Relaxed structures: MgZnNa4Si2Se8

Hydrostatic pressure was applied to MgZnNa4Si2Se8. The atoms and the lattice relaxed at each pressure.

MgZnNa4Si2Se8 (Amm2), relaxed in HSE06 (VASP):
{"group": "Amm2", "cell": {"a": 7.969, "b": 7.967, "c": 13.549}, "sites": [["Mg", "2b", 0.5, 0, 0.5003], ["Na", "8f", 0.2463, 0.2477, 0.2501], ["Se", "4c", 0.2267, 0, 0.6047], ["Se", "4c", 0.2704, 0, 0.0983], ["Se", "4d", 0, 0.2291, 0.4016], ["Se", "4e", 0.5, 0.2272, 0.8953], ["Si", "2a", 0, 0, 0.5032], ["Si", "2b", 0.5, 0, 0.9967], ["Zn", "2a", 0, 0, 0.9997]]}

MgZnNa4Si2Se8 (Amm2), at 1 GPa, relaxed in HSE06 (VASP):
{"group": "Amm2", "cell": {"a": 7.894, "b": 7.891, "c": 13.445}, "sites": [["Mg", "2b", 0.5, 0, 0.5006], ["Na", "8f", 0.2463, 0.2468, 0.25], ["Se", "4c", 0.2274, 0, 0.6058], ["Se", "4c", 0.2698, 0, 0.0989], ["Se", "4d", 0, 0.2297, 0.4008], ["Se", "4e", 0.5, 0.2282, 0.8943], ["Si", "2a", 0, 0, 0.5034], ["Si", "2b", 0.5, 0, 0.9965], ["Zn", "2a", 0, 0, 0.9997]]}

MgZnNa4Si2Se8 (Amm2), at 1 GPa, relaxed in PBEsol (GPAW):
{"group": "Amm2", "cell": {"a": 7.832, "b": 7.824, "c": 13.493}, "sites": [["Mg", "2b", 0.5, 0, 0.5008], ["Na", "8f", 0.2452, 0.2455, 0.2501], ["Se", "4c", 0.2288, 0, 0.6075], ["Se", "4c", 0.2671, 0, 0.0984], ["Se", "4d", 0, 0.2321, 0.4011], ["Se", "4e", 0.5, 0.2299, 0.8928], ["Si", "2a", 0, 0, 0.5042], ["Si", "2b", 0.5, 0, 0.9957], ["Zn", "2a", 0, 0, 0.9994]]}

MgZnNa4Si2Se8 (Amm2), at 1 GPa, relaxed in r2SCAN (VASP):
{"group": "Amm2", "cell": {"a": 7.878, "b": 7.872, "c": 13.402}, "sites": [["Mg", "2b", 0.5, 0, 0.5007], ["Na", "8f", 0.2458, 0.246, 0.25], ["Se", "4c", 0.2281, 0, 0.6069], ["Se", "4c", 0.2687, 0, 0.0991], ["Se", "4d", 0, 0.2308, 0.4006], ["Se", "4e", 0.5, 0.2291, 0.8933], ["Si", "2a", 0, 0, 0.5038], ["Si", "2b", 0.5, 0, 0.996], ["Zn", "2a", 0, 0, 0.9997]]}

MgZnNa4Si2Se8 (Amm2), at 2 GPa, relaxed in HSE06 (VASP):
{"group": "Amm2", "cell": {"a": 7.826, "b": 7.823, "c": 13.358}, "sites": [["Mg", "2b", 0.5, 0, 0.5006], ["Na", "8f", 0.2461, 0.2464, 0.25], ["Se", "4c", 0.2281, 0, 0.6067], ["Se", "4c", 0.2693, 0, 0.0995], ["Se", "4d", 0, 0.2302, 0.4002], ["Se", "4e", 0.5, 0.2288, 0.8935], ["Si", "2a", 0, 0, 0.5036], ["Si", "2b", 0.5, 0, 0.9963], ["Zn", "2a", 0, 0, 0.9996]]}

MgZnNa4Si2Se8 (Amm2), at 2 GPa, relaxed in PBEsol (GPAW):
{"group": "Amm2", "cell": {"a": 7.761, "b": 7.752, "c": 13.413}, "sites": [["Mg", "2b", 0.5, 0, 0.5009], ["Na", "8f", 0.2449, 0.2447, 0.2501], ["Se", "4c", 0.2295, 0, 0.6085], ["Se", "4c", 0.2667, 0, 0.099], ["Se", "4d", 0, 0.2326, 0.4004], ["Se", "4e", 0.5, 0.2307, 0.8919], ["Si", "2a", 0, 0, 0.5045], ["Si", "2b", 0.5, 0, 0.9955], ["Zn", "2a", 0, 0, 0.9993]]}

MgZnNa4Si2Se8 (Amm2), at 2 GPa, relaxed in r2SCAN (VASP):
{"group": "Amm2", "cell": {"a": 7.812, "b": 7.805, "c": 13.317}, "sites": [["Mg", "2b", 0.5, 0, 0.5012], ["Na", "8f", 0.2456, 0.2443, 0.25], ["Se", "4c", 0.2287, 0, 0.6082], ["Se", "4c", 0.2681, 0, 0.0992], ["Se", "4d", 0, 0.2308, 0.4], ["Se", "4e", 0.5, 0.2301, 0.8925], ["Si", "2a", 0, 0, 0.5044], ["Si", "2b", 0.5, 0, 0.9956], ["Zn", "2a", 0, 0, 0.9989]]}

MgZnNa4Si2Se8 (Amm2), at 3 GPa, relaxed in HSE06 (VASP):
{"group": "Amm2", "cell": {"a": 7.764, "b": 7.759, "c": 13.288}, "sites": [["Mg", "2b", 0.5, 0, 0.5007], ["Na", "8f", 0.2458, 0.2458, 0.25], ["Se", "4c", 0.2287, 0, 0.6076], ["Se", "4c", 0.2687, 0, 0.1], ["Se", "4d", 0, 0.2306, 0.3996], ["Se", "4e", 0.5, 0.2296, 0.8927], ["Si", "2a", 0, 0, 0.5038], ["Si", "2b", 0.5, 0, 0.9962], ["Zn", "2a", 0, 0, 0.9994]]}

MgZnNa4Si2Se8 (Amm2), at 3 GPa, relaxed in PBEsol (GPAW):
{"group": "Amm2", "cell": {"a": 7.697, "b": 7.688, "c": 13.342}, "sites": [["Mg", "2b", 0.5, 0, 0.499], ["Na", "8f", 0.2445, 0.244, 0.75], ["Se", "4c", 0.2301, 0, 0.3906], ["Se", "4c", 0.2663, 0, 0.9006], ["Se", "4d", 0, 0.2329, 0.6001], ["Se", "4e", 0.5, 0.2315, 0.109], ["Si", "2a", 0, 0, 0.4952], ["Si", "2b", 0.5, 0, 0.0049], ["Zn", "2a", 0, 0, 0.0007]]}

MgZnNa4Si2Se8 (Amm2), at 3 GPa, relaxed in r2SCAN (VASP):
{"group": "Amm2", "cell": {"a": 7.748, "b": 7.742, "c": 13.244}, "sites": [["Mg", "2b", 0.5, 0, 0.5013], ["Na", "8f", 0.2455, 0.2436, 0.2502], ["Se", "4c", 0.2294, 0, 0.6091], ["Se", "4c", 0.2675, 0, 0.0996], ["Se", "4d", 0, 0.2311, 0.3994], ["Se", "4e", 0.5, 0.2308, 0.8917], ["Si", "2a", 0, 0, 0.5046], ["Si", "2b", 0.5, 0, 0.9954], ["Zn", "2a", 0, 0, 0.9986]]}
